Relaxed structures from a DFT study of WCl adsorbed on Si-terminated tetragonal WSi2(112)

They can include metastable forms and reference structures, such as a clean host or a free molecule. Learned potentials proposed many of the starting structures, and made any amorphous part.

A slab (ClSi60W25), relaxed in rev-vdW-DF2 with the first 48 atoms held:
86
Lattice="12.8777 0 0 -3.2607 9.6582 0 0 0 25" pbc="T T F"
Si 3.079 3.092 6
Si 9.518 3.092 6
Si -0.154 6.311 6
Si 6.285 6.311 6
Si 3.051 9.531 6
Si 9.49 9.531 6
Si 5.51 2.3 6.67
Si 11.949 2.3 6.67
Si 2.276 5.519 6.67
Si 8.715 5.519 6.67
Si -0.957 8.739 6.67
Si 5.482 8.739 6.67
W 1.479 1.485 7.322
W 7.918 1.485 7.322
W 4.685 4.705 7.322
W 11.124 4.705 7.322
W 1.451 7.924 7.322
W 7.89 7.924 7.322
Si 3.887 0.671 7.973
Si 10.326 0.671 7.973
Si 0.654 3.89 7.973
Si 7.093 3.89 7.973
Si 3.86 7.109 7.973
Si 10.299 7.109 7.973
Si 3.085 3.098 8.643
Si 9.524 3.098 8.643
Si -0.148 6.317 8.643
Si 6.29 6.317 8.643
Si 3.057 9.537 8.643
Si 9.496 9.537 8.643
W 5.493 2.283 9.294
W 11.932 2.283 9.294
W 2.26 5.503 9.294
W 8.699 5.503 9.294
W -0.973 8.722 9.294
W 5.465 8.722 9.294
Si 1.462 1.468 9.946
Si 7.901 1.468 9.946
Si 4.668 4.688 9.946
Si 11.107 4.688 9.946
Si 1.435 7.907 9.946
Si 7.874 7.907 9.946
Si 3.893 0.676 10.616
Si 10.332 0.676 10.616
Si 0.66 3.896 10.616
Si 7.099 3.896 10.616
Si 3.866 7.115 10.616
Si 10.304 7.115 10.616
W 9.488 9.528 11.246
W 3.074 3.087 11.313
W 9.524 3.094 11.289
W -0.16 6.325 11.282
W 6.279 6.308 11.272
W 3.058 9.522 11.268
Si 5.498 2.28 11.885
Si 11.938 2.296 11.889
Si 2.253 5.515 11.887
Si 8.711 5.515 11.879
Si -0.958 8.726 11.89
Si 5.474 8.738 11.877
Si 1.456 1.461 12.551
Si 4.673 4.691 12.717
Si 7.862 7.888 12.745
Si 7.893 1.458 12.801
Si 11.115 4.679 12.778
Si 1.428 7.911 12.778
W 3.904 0.69 13.191
W 10.363 0.69 13.188
W 0.675 3.9 13.191
W 7.109 3.925 13.181
W 3.89 7.139 13.182
W 10.317 7.145 13.188
Si 9.509 3.084 13.899
Si -0.144 6.292 13.897
Si 6.275 6.277 13.889
Si 3.04 9.518 13.886
Si 9.469 9.506 13.881
Si 3.039 3.035 14.07
Si 5.564 2.345 14.376
Si 12.056 2.252 14.429
Si 2.415 5.496 14.371
Si 8.788 5.563 14.387
Si 5.656 8.684 14.383
Si -1.001 8.839 14.429
W 1.445 1.448 15.142
Cl 1.436 1.432 17.412

A slab (ClSi60W25), relaxed in rev-vdW-DF2 with the first 48 atoms held:
86
Lattice="12.8777 0 0 -3.2607 9.6582 0 0 0 25" pbc="T T F"
Si 3.079 3.092 6
Si 9.518 3.092 6
Si -0.154 6.311 6
Si 6.285 6.311 6
Si 3.051 9.531 6
Si 9.49 9.531 6
Si 5.51 2.3 6.67
Si 11.949 2.3 6.67
Si 2.276 5.519 6.67
Si 8.715 5.519 6.67
Si -0.957 8.739 6.67
Si 5.482 8.739 6.67
W 1.479 1.485 7.322
W 7.918 1.485 7.322
W 4.685 4.705 7.322
W 11.124 4.705 7.322
W 1.451 7.924 7.322
W 7.89 7.924 7.322
Si 3.887 0.671 7.973
Si 10.326 0.671 7.973
Si 0.654 3.89 7.973
Si 7.093 3.89 7.973
Si 3.86 7.109 7.973
Si 10.299 7.109 7.973
Si 3.085 3.098 8.643
Si 9.524 3.098 8.643
Si -0.148 6.317 8.643
Si 6.29 6.317 8.643
Si 3.057 9.537 8.643
Si 9.496 9.537 8.643
W 5.493 2.283 9.294
W 11.932 2.283 9.294
W 2.26 5.503 9.294
W 8.699 5.503 9.294
W -0.973 8.722 9.294
W 5.465 8.722 9.294
Si 1.462 1.468 9.946
Si 7.901 1.468 9.946
Si 4.668 4.688 9.946
Si 11.107 4.688 9.946
Si 1.435 7.907 9.946
Si 7.874 7.907 9.946
Si 3.893 0.676 10.616
Si 10.332 0.676 10.616
Si 0.66 3.896 10.616
Si 7.099 3.896 10.616
Si 3.866 7.115 10.616
Si 10.304 7.115 10.616
W 3.08 3.077 11.268
W 9.514 3.101 11.28
W -0.163 6.31 11.267
W 6.275 6.312 11.327
W 3.054 9.521 11.306
W 9.487 9.528 11.288
Si 5.523 2.282 11.89
Si 11.969 2.316 11.874
Si 2.259 5.492 11.922
Si 8.698 5.529 11.894
Si -0.953 8.73 11.883
Si 5.485 8.759 11.904
Si 4.649 4.66 12.715
Si 11.097 4.694 12.727
Si 1.421 7.908 12.715
Si 7.863 1.443 12.824
Si 1.474 1.483 12.765
Si 7.858 7.915 12.799
W 3.885 7.106 13.076
W 3.949 0.692 13.201
W 10.379 0.747 13.178
W 0.688 3.933 13.198
W 7.127 3.92 13.194
W 10.329 7.151 13.197
Si 3.039 3.149 13.898
Si 9.492 3.098 13.885
Si -0.205 6.309 13.872
Si 9.447 9.554 13.892
Si 6.244 6.319 14.026
Si 3.058 9.433 14.055
Si 5.434 2.484 14.389
Si 11.92 2.498 14.368
Si 8.827 5.522 14.406
Si -1.078 9.008 14.384
Si 2.086 6.065 14.609
Si 5.708 9.117 14.685
W 4.317 7.341 15.48
Cl 4.745 5.84 17.177
